Relaxed point defects in LiInZn2S4 (I-4)

Each is one defect in a periodic cell, named by the atoms that it adds and removes. Nearby atoms may have rearranged, and its site needn't be the most stable one. Unless it was free, the lattice is the bulk crystal's, which may come from another functional.

One S vacancy (In6Li6S23Zn12, charge -2), loosely relaxed in r2SCAN+rVV10:
47
Lattice="2.7512 -8.2536 -5.473 2.7512 8.2536 -5.473 8.2536 -2.7512 5.473" pbc="T T T"
In 5.525 -2.799 -8.071
S 6.951 -1.07 -7.032
S 3.988 1.339 -6.698
S 4.229 -4.379 -6.632
Li 8.194 -2.604 -5.577
Zn 5.49 0.029 -5.566
Li 2.779 -2.833 -5.455
Li 2.828 -8.115 -5.261
Zn 5.613 -5.998 -5.029
S 6.834 -4.07 -4.184
S 4.257 -1.426 -4.174
S 6.828 1.405 -4.176
S 12.309 -4.125 -4.059
S 9.713 -1.405 -4.14
S 4.197 4.105 -4.134
Zn 5.562 -7.779 -3.323
In 2.76 -5.955 -3.223
Zn 5.53 2.753 -2.777
In 8.229 -5.457 -2.704
Zn 5.46 -2.849 -2.723
Zn 11.025 -2.717 -2.66
In 2.808 -0.021 -2.747
In 8.249 -0.003 -2.735
S 4.038 -4.182 -1.51
S 6.794 -6.957 -1.393
S 4.253 1.422 -1.383
S 9.639 -9.536 -1.258
S 9.678 -4.055 -1.288
S 6.856 -1.501 -1.342
S 1.327 -1.383 -1.284
S 9.615 1.499 -1.309
S 6.827 4.069 -1.31
Li 5.453 -5.45 -0.094
Zn 2.78 -2.849 -0.118
Zn 8.216 -8.139 0.031
Zn 8.258 -2.761 0.033
Li 5.536 -0.033 0.004
Li 10.948 0.037 0.045
Zn 8.227 2.784 0.056
S 4.043 -1.42 1.245
S 9.454 -6.728 1.337
S 6.901 -4.134 1.335
S 9.523 -1.347 1.387
S 6.973 1.341 1.402
Zn 8.231 -5.443 2.759
In 5.476 -2.698 2.752
Zn 8.291 0.019 2.856

One In vacancy (In5Li6S24Zn12, charge -3), relaxed in r2SCAN+rVV10:
47
Lattice="2.7512 -8.2536 -5.473 2.7512 8.2536 -5.473 8.2536 -2.7512 5.473" pbc="T T T"
In 5.522 -2.74 -8.211
S 4.159 1.366 -6.866
S 4.121 -4.208 -6.804
S 6.92 -1.293 -6.796
Zn 5.404 0.063 -5.559
Li 8.254 -2.748 -5.476
Li 2.821 2.701 -5.548
Li 2.798 -8.188 -5.407
Zn 5.439 -5.596 -5.376
S 6.812 -4.093 -4.153
S 9.718 -1.425 -4.154
S 6.813 1.391 -4.153
S 4.219 4.114 -4.163
S 4.13 -6.847 -4.09
S 12.284 -4.097 -4.135
S 4.238 -1.412 -4.133
Zn 5.404 -8.16 -2.821
Zn 5.506 2.744 -2.781
In 8.215 -5.499 -2.697
Zn 5.417 -2.849 -2.661
In 2.759 -0.034 -2.731
In 8.277 -0.011 -2.748
Zn 11.084 -2.66 -2.644
S 4.103 -4.124 -1.397
S 9.646 -9.537 -1.323
S 6.832 -6.992 -1.329
S 9.673 -4.055 -1.327
S 6.862 -1.463 -1.334
S 1.322 -1.445 -1.319
S 4.171 1.473 -1.349
S 9.658 1.469 -1.329
S 6.85 4.044 -1.346
Li 5.453 -5.451 -0.077
Zn 2.855 -2.804 -0.113
Zn 8.259 -2.768 0.005
Li 5.489 -0.015 -0.009
Zn 8.26 2.75 0.004
Zn 8.315 -8.144 0.096
Li 10.96 -5.566 0.085
S 6.96 -4.168 1.339
S 4.027 -1.337 1.335
S 9.555 -1.337 1.337
S 6.945 1.345 1.34
S 9.622 -6.909 1.404
Zn 8.359 -5.58 2.661
In 5.51 -2.726 2.71
Zn 8.26 -0.001 2.765

One interstitial S atom (In6Li6S25Zn12, charge -2), loosely relaxed in r2SCAN+rVV10:
49
Lattice="2.7512 -8.2536 -5.473 2.7512 8.2536 -5.473 8.2536 -2.7512 5.473" pbc="T T T"
Li 5.733 -0.241 -10.66
In 5.454 2.716 -8.16
In 5.483 -2.904 -8.109
Zn 8.255 -0.133 -8.108
S 4.061 1.187 -6.791
S 6.932 -1.475 -6.698
S 4.086 -4.287 -6.638
Zn 5.505 -0.102 -5.468
Zn 5.334 5.492 -5.451
Li 8.361 -3.23 -5.402
Zn 11.049 -0.186 -5.434
Li 8.236 2.723 -5.443
Zn 5.559 -5.508 -5.296
S 9.05 -5.538 -5.058
S 4.112 4.018 -4.168
S 12.36 -4.232 -4.073
S 4.178 -1.468 -4.115
S 9.663 -1.545 -4.114
S 6.761 1.355 -4.144
S 4.241 -6.934 -3.981
S 6.624 -4.098 -3.844
In 8.302 -5.8 -2.774
Zn 10.986 -2.895 -2.754
In 8.225 -0.07 -2.761
In 2.761 -0.028 -2.737
Zn 5.606 2.882 -2.744
Zn 5.37 -2.745 -2.571
S 7.098 4.427 -1.845
S 9.664 -4.189 -1.356
S 1.27 -1.5 -1.421
S 9.646 1.45 -1.4
S 4.069 1.573 -1.445
S 6.804 -1.416 -1.282
S 6.824 -7.098 -1.191
S 4.036 -4.084 -1.207
S 9.826 -9.891 -0.862
Zn 8.356 3.064 -0.342
Zn 8.31 -2.788 -0.102
Li 5.56 0.338 -0.086
Li 10.943 -0.054 -0.04
Li 10.956 -5.557 0.061
S 3.809 -1.196 1.088
S 6.961 -4.093 1.211
S 9.576 -1.418 1.323
S 9.503 -6.908 1.352
S 6.636 0.114 1.929
In 5.761 -2.195 2.425
Zn 8.167 -5.471 2.625
Zn 8.431 -0.39 3.149

One interstitial S atom (In6Li6S25Zn12, charge -1, atomic moments summing to 0.7 μB), relaxed in r2SCAN+rVV10:
49
Lattice="2.7512 -8.2536 -5.473 2.7512 8.2536 -5.473 8.2536 -2.7512 5.473" pbc="T T T"
In 5.461 2.734 -8.198
In 5.507 -2.864 -8.137
Zn 8.24 -0.07 -8.129
S 4.074 1.242 -6.79
S 4.105 -4.272 -6.69
S 6.91 -1.392 -6.729
Zn 5.496 -0.049 -5.46
Zn 5.356 5.429 -5.493
Zn 5.557 -5.53 -5.371
Li 8.305 -2.942 -5.444
Zn 11.03 -0.109 -5.448
Li 8.206 2.75 -5.429
Li 2.967 8.043 -5.249
S 4.133 4.006 -4.151
S 12.366 -4.159 -4.056
S 4.198 -1.468 -4.149
S 9.678 -1.473 -4.104
S 6.765 1.377 -4.126
S 4.241 -6.916 -4.039
S 6.73 -4.094 -4.008
In 2.758 -0.05 -2.768
In 8.253 -5.673 -2.734
Zn 5.445 -2.762 -2.671
Zn 10.991 -2.816 -2.734
In 8.227 -0.024 -2.725
Zn 5.56 2.814 -2.711
S 6.987 4.316 -1.631
S 9.661 -4.139 -1.353
S 1.296 -1.505 -1.412
S 4.082 1.491 -1.418
S 9.692 1.463 -1.39
S 4.095 -4.072 -1.287
S 6.816 -1.453 -1.301
S 6.793 -7.031 -1.206
S 9.787 -9.843 -0.92
Zn 8.441 3.053 -0.274
Zn 8.271 -2.793 -0.055
Li 5.414 0.048 -0.06
Li 10.979 -5.545 0.014
Li 10.953 -0.043 -0.026
S 6.522 2.197 0.509
S 3.799 -1.311 1.177
S 9.523 -6.872 1.318
S 6.921 -4.095 1.271
S 9.565 -1.412 1.318
S 6.537 0.15 2.04
In 5.653 -2.332 2.545
Zn 8.197 -5.474 2.628
Zn 8.446 -0.356 3.088

One interstitial Zn atom (In6Li6S24Zn13, charge +1, atomic moments summing to 0.7 μB), relaxed in r2SCAN+rVV10:
49
Lattice="2.7512 -8.2536 -5.473 2.7512 8.2536 -5.473 8.2536 -2.7512 5.473" pbc="T T T"
Zn 8.053 0.04 -8.287
In 5.545 -2.74 -8.218
S 4.137 -4.158 -6.775
S 6.915 -1.259 -6.79
S 4.124 1.319 -6.793
Zn 5.522 -5.491 -5.474
Li 2.775 -2.724 -5.484
Li 8.256 -2.711 -5.482
Zn 5.499 0.021 -5.448
Zn 11.095 -0.007 -5.351
Li 2.799 2.753 -5.443
S 4.133 -6.858 -4.214
S 6.767 -4.031 -4.162
S 9.73 -1.404 -4.159
S 12.298 -4.126 -4.15
S 4.209 -1.399 -4.144
S 6.826 1.41 -4.138
S 4.265 4.106 -4.13
Zn 8.244 -8.43 -2.871
In 8.111 5.047 -2.938
In 8.306 -5.271 -2.759
Zn 11.076 -2.702 -2.763
In 2.781 -5.477 -2.708
Zn 5.487 -2.713 -2.725
In 2.723 -0.032 -2.747
In 8.273 -0.01 -2.733
Zn 5.496 2.7 -2.717
Zn 11.055 2.7 -2.734
S 6.963 -7.01 -1.464
S 9.606 -9.576 -1.414
S 4.096 1.458 -1.364
S 4.219 -4.047 -1.302
S 9.763 -3.972 -1.335
S 1.321 -1.47 -1.324
S 6.872 -1.47 -1.325
S 9.702 1.421 -1.32
S 6.711 3.881 -1.14
Li 5.503 0.047 -0.183
Li 5.532 -5.59 -0.058
Zn 2.73 -2.794 -0.072
Zn 8.286 -2.753 0.001
Zn 8.315 2.72 -0.038
Li 10.966 5.471 -0.022
S 7.154 -4.388 1.141
S 3.948 -1.177 1.231
S 9.633 -6.829 1.332
S 9.563 -1.335 1.32
S 6.936 1.303 1.42
Zn 8.418 -0.023 2.814

One interstitial In atom (In7Li6S24Zn12, charge +3), loosely relaxed in r2SCAN+rVV10:
49
Lattice="2.7512 -8.2536 -5.473 2.7512 8.2536 -5.473 8.2536 -2.7512 5.473" pbc="T T T"
In 5.514 -2.744 -8.199
Zn 7.953 0.002 -8.211
S 4.126 1.338 -6.795
S 4.125 -4.144 -6.716
S 6.881 -1.298 -6.741
Zn 5.344 5.345 -5.675
Zn 5.542 -5.478 -5.469
Li 2.762 -2.717 -5.456
Li 8.265 -2.726 -5.507
Li 2.793 2.754 -5.457
Li 8.179 2.755 -5.476
Zn 5.47 0.035 -5.447
Li 2.761 8.181 -5.411
Zn 11.008 -0.023 -5.226
S 4.19 -6.888 -4.217
S 6.758 -3.991 -4.187
S 4.181 -1.376 -4.158
S 12.274 -4.096 -4.111
S 9.677 -1.457 -4.124
S 6.812 1.409 -4.15
S 4.224 4.105 -4.122
In 8.244 -8.264 -2.889
Zn 5.455 -2.677 -2.762
In 2.73 -0.014 -2.75
Zn 5.471 2.678 -2.767
Zn 11.038 2.697 -2.752
In 8.214 5.077 -2.767
In 2.779 -5.504 -2.738
In 8.285 -5.067 -2.695
Zn 11.052 -2.684 -2.702
In 8.241 -0.004 -2.733
S 9.589 -9.621 -1.392
S 6.913 -6.913 -1.384
S 4.197 -4.036 -1.353
S 6.854 -1.483 -1.341
S 1.289 -1.443 -1.346
S 9.708 1.415 -1.342
S 4.105 1.472 -1.349
S 9.757 -3.922 -1.217
S 6.766 3.924 -1.247
Li 5.477 -0.005 -0.28
Zn 8.421 2.813 -0.117
Zn 8.239 -2.693 0.034
S 7.018 -4.268 1.238
S 9.61 -6.832 1.314
S 9.561 -1.316 1.317
S 4.012 -1.467 1.386
S 6.981 1.469 1.442
Zn 8.542 0.037 2.787

One interstitial In atom (In7Li6S24Zn12, charge +1), loosely relaxed in r2SCAN+rVV10:
49
Lattice="2.7512 -8.2536 -5.473 2.7512 8.2536 -5.473 8.2536 -2.7512 5.473" pbc="T T T"
Li 5.717 -0.08 -10.687
In 5.537 -2.756 -8.178
In 5.434 2.809 -8.046
S 4.042 -4.083 -6.752
S 6.97 -1.286 -6.807
S 4.078 1.255 -6.701
Li 8.293 -2.756 -5.476
Li 8.226 2.607 -5.526
Zn 5.416 -5.388 -5.4
Li 2.719 -2.695 -5.39
Zn 5.53 -0.051 -5.439
Zn 11.07 -0.087 -5.397
Li 2.793 2.723 -5.343
S 4.275 4.249 -4.221
S 6.815 -4.051 -4.103
S 12.293 -4.133 -4.107
S 9.724 -1.461 -4.096
S 4.197 -1.389 -4.069
S 6.814 1.349 -4.082
S 4.164 -6.721 -3.994
Zn 5.591 2.914 -2.877
Zn 5.457 -8.176 -2.76
Zn 11.028 2.572 -2.754
In 8.204 -5.51 -2.69
Zn 5.441 -2.789 -2.698
Zn 11.036 -2.773 -2.686
In 2.674 0.035 -2.736
In 8.318 -0.031 -2.696
In 8.775 5.154 -2.363
S 3.927 1.864 -1.628
S 1.182 -1.445 -1.453
S 6.926 -7.097 -1.329
S 9.658 -4.07 -1.326
S 6.815 -1.476 -1.254
S 9.704 1.378 -1.25
S 6.923 3.991 -1.274
S 4.164 -4.007 -1.21
S 9.925 -9.614 -0.989
Li 5.47 0.513 -0.757
Zn 2.704 -2.591 -0.117
Zn 8.255 -2.901 0.065
Zn 8.307 2.667 0.056
S 3.559 -0.597 0.638
S 9.596 -6.894 1.34
S 7.012 -4.452 1.274
S 9.435 -1.343 1.318
In 5.792 -1.147 1.287
S 6.916 1.251 1.377
Zn 8.334 -0.057 2.919

One interstitial In atom (In7Li6S24Zn12, charge +2, atomic moments summing to 0.7 μB), loosely relaxed in r2SCAN+rVV10:
49
Lattice="2.7512 -8.2536 -5.473 2.7512 8.2536 -5.473 8.2536 -2.7512 5.473" pbc="T T T"
Li 5.601 -0.011 -10.775
In 5.535 -2.716 -8.206
In 5.468 2.76 -8.109
S 6.94 -1.273 -6.803
S 4.075 -4.068 -6.747
S 4.07 1.269 -6.744
Li 8.245 -2.726 -5.469
Zn 5.505 -0.029 -5.462
Li 8.172 2.693 -5.485
Zn 5.424 -5.394 -5.398
Li 2.727 -2.705 -5.397
Zn 10.977 -0.013 -5.389
Li 2.777 2.747 -5.421
S 4.226 4.209 -4.214
S 4.182 -6.807 -4.073
S 12.269 -4.111 -4.148
S 6.801 -4.044 -4.112
S 4.196 -1.387 -4.099
S 9.701 -1.446 -4.118
S 6.779 1.378 -4.105
Zn 5.493 2.848 -2.87
Zn 5.465 -8.178 -2.713
In 8.161 -5.497 -2.684
Zn 5.426 -2.779 -2.723
Zn 11.028 -2.747 -2.717
In 2.7 0.011 -2.746
In 8.303 0.013 -2.747
Zn 11.089 2.614 -2.731
In 8.735 4.978 -2.208
S 3.932 1.761 -1.541
S 9.692 -4.099 -1.358
S 1.228 -1.41 -1.382
S 6.846 -6.996 -1.279
S 4.146 -4.011 -1.264
S 6.842 -1.472 -1.285
S 9.678 1.431 -1.291
S 9.757 -9.536 -1.165
S 6.816 3.944 -1.237
Li 5.503 0.51 -0.598
Zn 2.716 -2.648 -0.079
Zn 8.347 -2.879 -0.013
Zn 8.279 2.648 0.078
S 3.797 -0.886 0.941
S 9.591 -6.888 1.329
S 7.01 -4.347 1.299
S 9.473 -1.332 1.308
In 6.165 -1.24 1.281
S 6.923 1.266 1.4
Zn 8.419 0.018 2.884

S in place of one Li atom (In6Li5S25Zn12, charge +3), loosely relaxed in r2SCAN+rVV10:
48
Lattice="2.7512 -8.2536 -5.473 2.7512 8.2536 -5.473 8.2536 -2.7512 5.473" pbc="T T T"
In 5.331 2.819 -8.152
In 5.673 -2.85 -8.107
Zn 8.361 -0.182 -8.108
S 4.059 -4.177 -6.831
S 4.087 1.266 -6.768
S 6.915 -1.288 -6.732
Zn 5.521 -5.465 -5.63
Zn 10.874 0.131 -5.451
Li 8.226 2.771 -5.454
Li 8.202 -2.806 -5.407
Zn 5.495 -0.001 -5.397
Zn 5.617 5.369 -5.35
S 2.813 8.168 -5.423
S 4.084 -7.093 -4.209
S 12.507 -4.007 -4.212
S 9.68 -1.39 -4.192
S 6.674 -4.161 -4.149
S 4.174 -1.427 -4.133
S 6.806 1.411 -4.135
S 4.225 4.015 -4.136
In 8.239 -5.488 -2.789
In 2.812 0.069 -2.77
Zn 10.905 2.72 -2.776
Zn 5.491 -2.734 -2.736
Zn 10.873 -2.563 -2.663
In 8.217 -0.024 -2.729
Zn 5.55 2.718 -2.706
S 9.519 -9.318 -1.404
S 6.764 -6.895 -1.394
S 4.143 -4.077 -1.38
S 9.682 -4.051 -1.396
S 6.841 -1.493 -1.323
S 4.196 1.436 -1.291
S 9.7 1.414 -1.332
S 6.839 4.106 -1.333
S 1.422 -1.542 -1.238
Zn 8.226 2.718 -0.196
Li 11 -5.458 -0.03
Zn 8.274 -2.778 -0.036
Li 5.595 0.015 0.015
Li 10.977 -0.04 0.037
S 9.528 -6.777 1.297
S 6.966 -4.142 1.329
S 9.521 -1.374 1.345
S 4.078 -1.329 1.288
S 7.041 1.447 1.293
In 5.513 -2.737 2.716
Zn 8.278 0.049 2.661

S in place of one Li atom (In6Li5S25Zn12, charge -1), relaxed in r2SCAN+rVV10:
48
Lattice="2.7512 -8.2536 -5.473 2.7512 8.2536 -5.473 8.2536 -2.7512 5.473" pbc="T T T"
S 5.874 0.789 -9.707
In 5.458 -2.655 -8.334
In 5.249 2.605 -8.165
S 4.126 -4.212 -6.891
S 6.908 -1.27 -6.868
S 3.893 1.227 -6.625
Zn 5.741 -5.356 -5.719
Li 8.328 -2.673 -5.561
Li 2.762 -2.842 -5.485
Zn 5.468 -0.045 -5.493
S 12.124 -4.122 -4.193
S 6.948 -3.994 -4.196
S 4.189 -1.474 -4.168
S 6.811 1.369 -4.226
S 4.153 4.112 -4.217
S 9.734 -1.414 -4.128
S 4.945 -6.485 -3.903
Zn 5.505 2.757 -2.89
In 8.242 -5.542 -2.757
Zn 5.455 -2.862 -2.786
In 2.683 -0.071 -2.773
In 8.221 -0.038 -2.763
Zn 5.705 -8.331 -2.7
Zn 10.94 -2.821 -2.692
Zn 10.973 2.789 -2.715
S 4.217 1.418 -1.502
S 9.638 -9.619 -1.373
S 4.057 -4.137 -1.403
S 6.796 -1.518 -1.378
S 9.592 1.454 -1.35
S 6.785 4.029 -1.419
S 9.62 -4.121 -1.292
S 1.254 -1.399 -1.306
S 6.947 -7.005 -1.246
Li 5.475 -5.537 -0.094
Zn 2.681 -2.765 -0.126
Li 5.451 -0.037 -0.069
Zn 8.363 -8.311 0.025
Zn 8.193 -2.797 -0.02
Zn 8.135 2.722 -0.039
Li 10.866 0.024 0.056
S 4.029 -1.413 1.239
S 6.902 -4.219 1.282
S 9.47 -1.39 1.314
S 6.892 1.272 1.293
S 9.519 -6.815 1.366
In 5.5 -2.763 2.687
Zn 8.189 -0.054 2.741

S in place of one Li atom (In6Li5S25Zn12, charge -3), loosely relaxed in r2SCAN+rVV10:
48
Lattice="2.7512 -8.2536 -5.473 2.7512 8.2536 -5.473 8.2536 -2.7512 5.473" pbc="T T T"
In 5.405 -2.728 -8.34
In 5.511 2.566 -8.237
S 4.068 -4.231 -6.865
S 6.811 -1.237 -6.948
S 3.936 1.244 -6.696
Li 8.438 -2.477 -5.725
Zn 5.726 -5.198 -5.562
Zn 5.402 -0.057 -5.499
Zn 11.34 -0.231 -5.291
S 3.099 -7.224 -4.45
S 6.99 -3.57 -4.36
S 12.129 -4.201 -4.233
S 6.776 1.332 -4.222
S 4.133 4.066 -4.235
S 9.81 -1.498 -4.054
S 4.086 -1.419 -4.141
S 5.658 -6.236 -3.562
Zn 5.471 2.719 -2.869
In 7.904 -5.589 -2.798
Zn 5.474 -2.782 -2.825
In 8.245 -0.093 -2.809
Zn 5.648 -8.299 -2.677
Zn 10.981 -2.931 -2.663
In 2.604 -0.021 -2.715
Zn 10.948 2.77 -2.746
S 4.123 1.482 -1.453
S 6.785 4.012 -1.451
S 9.687 -9.782 -1.406
S 9.51 -4.195 -1.364
S 4.133 -4.092 -1.364
S 9.552 1.444 -1.378
S 6.77 -1.453 -1.342
S 1.2 -1.427 -1.295
S 7.04 -7.316 -0.995
Li 5.536 -5.689 -0.165
Zn 2.658 -2.787 -0.148
Zn 8.187 -2.821 -0.062
Li 10.927 -5.577 -0.018
Li 5.372 0.016 -0.021
Li 10.864 -0.01 -0.018
Zn 8.076 2.662 -0.006
S 6.881 -4.26 1.224
S 3.947 -1.426 1.231
S 9.437 -1.378 1.289
S 6.819 1.281 1.351
S 9.57 -6.812 1.46
In 5.477 -2.768 2.605
Zn 8.114 -0.07 2.751

S in place of one Zn atom (In6Li6S25Zn11, charge +4), loosely relaxed in r2SCAN+rVV10:
48
Lattice="2.7512 -8.2536 -5.473 2.7512 8.2536 -5.473 8.2536 -2.7512 5.473" pbc="T T T"
In 5.293 -2.869 -8.281
S 4.072 -4.271 -6.753
S 6.747 -1.153 -6.663
S 4.28 1.126 -6.678
Zn 5.526 -5.538 -5.461
S 5.505 -0.01 -5.473
Li 8.35 -2.81 -5.392
S 4.365 -1.229 -4.294
S 6.639 1.242 -4.292
S 4.216 -6.966 -4.157
S 6.841 -4.137 -4.163
S 12.298 -4.1 -4.208
S 4.182 4.171 -4.159
S 9.807 -1.422 -4.122
Zn 5.662 -8.061 -2.772
In 2.932 -5.391 -2.844
Zn 10.868 -2.994 -2.833
In 8.284 -5.548 -2.707
In 2.601 0.199 -2.681
Zn 5.74 -2.906 -2.632
In 8.361 -0.156 -2.642
Zn 5.292 2.917 -2.619
S 1.367 -1.461 -1.42
S 9.64 1.484 -1.39
S 6.844 4.011 -1.372
S 9.703 -9.578 -1.324
S 9.638 -4.056 -1.272
S 4.16 -3.945 -1.332
S 6.805 -1.427 -1.292
S 4.186 1.425 -1.315
S 6.875 -6.944 -1.233
Li 10.961 -5.557 -0.058
Li 5.501 -5.438 -0.091
Zn 8.345 -8.276 -0.022
Zn 8.207 -2.763 0.027
Zn 2.737 -2.645 0.001
Li 0.026 -0.037 -0.049
Li 10.971 0.082 0.02
Zn 8.202 2.703 -0.019
Li 5.456 -0.023 0.084
S 9.512 -1.282 1.25
S 6.91 -4.176 1.3
S 6.946 1.325 1.329
S 9.561 -6.867 1.368
S 3.987 -1.348 1.425
Zn 8.227 -5.475 2.68
In 5.532 -2.75 2.749
Zn 8.206 -0.009 2.729

S in place of one Zn atom (In6Li6S25Zn11, charge +2), loosely relaxed in r2SCAN+rVV10:
48
Lattice="2.7512 -8.2536 -5.473 2.7512 8.2536 -5.473 8.2536 -2.7512 5.473" pbc="T T T"
In 5.43 -2.662 -8.221
S 4.103 -4.205 -6.816
S 6.912 -1.263 -6.821
S 4.097 1.301 -6.823
Li 2.762 -2.77 -5.462
Li 8.182 -2.749 -5.497
Zn 5.444 -0.032 -5.533
Zn 10.982 0.01 -5.461
Zn 5.457 -5.358 -5.382
S 4.048 4.271 -4.283
S 4.235 -6.905 -4.197
S 12.226 -4.049 -4.196
S 9.7 -1.459 -4.19
S 6.844 -4.078 -4.105
S 4.255 -1.43 -4.145
S 6.839 1.33 -4.057
In 2.736 -0.024 -2.861
In 2.761 -5.5 -2.766
Zn 5.501 -8.21 -2.743
In 8.255 -5.501 -2.652
Zn 5.52 -2.77 -2.7
Zn 10.975 -2.753 -2.725
S 5.55 2.671 -2.696
In 8.362 -0.129 -2.639
S 1.367 -1.381 -1.362
S 6.795 3.834 -1.397
S 9.607 -9.581 -1.313
S 6.804 -6.958 -1.291
S 4.147 -4.043 -1.329
S 9.689 -4.041 -1.287
S 6.847 -1.482 -1.286
S 4.284 1.516 -1.341
S 9.689 1.47 -1.346
Zn 2.748 -2.705 -0.064
Li 5.493 -5.46 -0.012
Zn 8.271 -2.769 0.026
Li 10.997 -0.009 -0.038
Li 5.572 -0.051 0.067
Zn 8.333 2.577 0.133
S 9.544 -6.85 1.317
S 6.964 -4.192 1.325
S 4.012 -1.325 1.315
S 9.544 -1.303 1.32
S 6.931 1.309 1.401
In 5.543 -2.702 2.618
Zn 8.304 -5.488 2.733
Zn 8.244 -0.038 2.789
Li 8.245 -2.744 5.457

S in place of one Zn atom (In6Li6S25Zn11, charge +3, atomic moments summing to 0.7 μB), loosely relaxed in r2SCAN+rVV10:
48
Lattice="2.7512 -8.2536 -5.473 2.7512 8.2536 -5.473 8.2536 -2.7512 5.473" pbc="T T T"
In 5.362 -2.846 -8.273
S 4.079 -4.253 -6.771
S 6.844 -1.262 -6.761
S 4.147 1.216 -6.781
Zn 5.514 -5.522 -5.458
S 5.506 -0.003 -5.463
Li 8.323 -2.793 -5.418
S 4.209 -6.948 -4.157
S 6.829 -4.121 -4.159
S 12.3 -4.099 -4.192
S 4.32 -1.294 -4.22
S 6.725 1.343 -4.157
S 4.203 4.135 -4.166
S 9.779 -1.411 -4.125
In 2.856 -5.437 -2.815
Zn 10.921 -2.916 -2.797
Zn 5.584 -8.133 -2.748
In 8.273 -5.541 -2.722
Zn 5.674 -2.856 -2.669
In 2.645 0.15 -2.684
Zn 5.372 2.847 -2.671
In 8.336 -0.108 -2.648
S 1.361 -1.462 -1.392
S 9.657 1.481 -1.359
S 6.85 4.016 -1.365
S 9.688 -9.565 -1.323
S 6.854 -6.951 -1.268
S 9.645 -4.057 -1.293
S 4.152 -3.973 -1.346
S 6.815 -1.441 -1.293
S 4.18 1.443 -1.31
Li 5.491 -5.459 -0.068
Zn 8.313 -8.261 -0.02
Li 10.983 -5.535 -0.049
Zn 8.22 -2.772 0.02
Zn 2.747 -2.678 -0.001
Li 0.018 -0.024 -0.038
Li 10.978 0.048 0.019
Zn 8.217 2.718 -0.007
Li 5.467 -0.015 0.06
S 9.556 -6.849 1.348
S 6.918 -4.18 1.307
S 9.521 -1.309 1.275
S 6.952 1.324 1.327
S 3.998 -1.346 1.401
Zn 8.233 -5.482 2.697
In 5.528 -2.748 2.745
Zn 8.221 -0.009 2.733

S in place of one In atom (In5Li6S25Zn12, charge +3), relaxed in r2SCAN+rVV10:
48
Lattice="2.7512 -8.2536 -5.473 2.7512 8.2536 -5.473 8.2536 -2.7512 5.473" pbc="T T T"
In 5.442 -2.76 -8.2
Zn 8.458 -0.184 -7.998
S 4.366 1.504 -7.052
S 4.004 -4.196 -6.817
S 6.897 -1.315 -6.793
Zn 5.505 -5.321 -5.54
Li 8.257 -2.771 -5.478
Li 2.781 -2.742 -5.452
Zn 11.025 -0.212 -5.547
Li 8.234 2.663 -5.507
Li 2.777 2.787 -5.499
Zn 5.668 0.018 -5.407
Zn 5.292 5.538 -5.355
S 12.328 -4.084 -4.186
S 4.187 -1.312 -4.218
S 6.819 -4.109 -4.123
S 9.663 -1.387 -4.138
S 6.781 1.474 -4.075
S 4.158 4.045 -4.083
S 4.028 -6.636 -3.863
Zn 10.91 -2.841 -2.909
Zn 5.579 -2.624 -2.932
In 2.738 0.069 -2.752
In 8.272 5.425 -2.781
S 2.769 -5.493 -2.735
In 8.337 -5.508 -2.744
In 8.201 0.004 -2.692
Zn 5.458 2.761 -2.626
Zn 10.863 2.878 -2.576
S 3.881 -4.219 -1.564
S 9.714 -9.604 -1.412
S 6.963 -6.97 -1.27
S 9.729 -4.017 -1.321
S 6.766 -1.504 -1.322
S 1.345 -1.414 -1.331
S 9.657 1.431 -1.307
S 6.856 4.056 -1.315
S 4.077 1.467 -1.238
Li 10.992 -10.966 0.011
Zn 8.259 -2.752 -0.031
Li 5.473 0.003 -0.001
Zn 8.248 2.751 -0.004
S 9.569 -1.334 1.247
S 6.984 -4.232 1.25
S 4.03 -1.386 1.292
S 6.958 1.33 1.284
S 9.762 -7.133 1.572
Zn 8.26 -0.011 2.647

S in place of one In atom (In5Li6S25Zn12, charge +1), loosely relaxed in r2SCAN+rVV10:
48
Lattice="2.7512 -8.2536 -5.473 2.7512 8.2536 -5.473 8.2536 -2.7512 5.473" pbc="T T T"
In 5.49 -2.764 -8.201
Zn 8.315 -0.044 -8.149
S 4.21 1.358 -6.907
S 4.073 -4.216 -6.795
S 6.919 -1.308 -6.795
Zn 5.496 -5.462 -5.465
Li 2.761 -2.763 -5.456
Li 8.261 -2.762 -5.472
Zn 5.57 0.018 -5.466
Zn 11.023 -0.049 -5.47
Li 8.226 2.728 -5.506
Li 2.769 2.76 -5.507
Zn 5.42 5.496 -5.463
Li 2.748 -8.226 -5.449
S 12.314 -4.1 -4.155
S 4.198 -1.36 -4.184
S 6.807 -4.096 -4.134
S 9.698 -1.405 -4.137
S 6.791 1.431 -4.119
S 4.189 4.068 -4.132
S 4.207 -6.866 -4.029
S 2.757 -5.508 -2.754
Zn 11.005 -2.763 -2.792
Zn 5.495 -2.727 -2.812
In 8.293 -5.493 -2.73
In 2.739 0.025 -2.742
In 8.225 -0.013 -2.719
Zn 5.482 2.754 -2.699
Zn 10.96 2.768 -2.695
In 8.26 5.482 -2.744
S 4.046 -4.089 -1.435
S 9.678 -9.553 -1.347
S 6.889 -6.959 -1.306
S 9.706 -4.02 -1.317
S 6.797 -1.494 -1.329
S 1.326 -1.436 -1.333
S 9.646 1.444 -1.322
S 4.129 1.461 -1.296
S 6.846 4.045 -1.325
Zn 8.253 -2.752 -0.007
Li 5.488 -0.003 0.002
Zn 8.248 2.752 -0.001
S 6.956 -4.186 1.296
S 4.032 -1.374 1.304
S 9.554 -1.332 1.294
S 6.956 1.339 1.316
S 9.571 -6.89 1.413
Zn 8.257 0.001 2.71
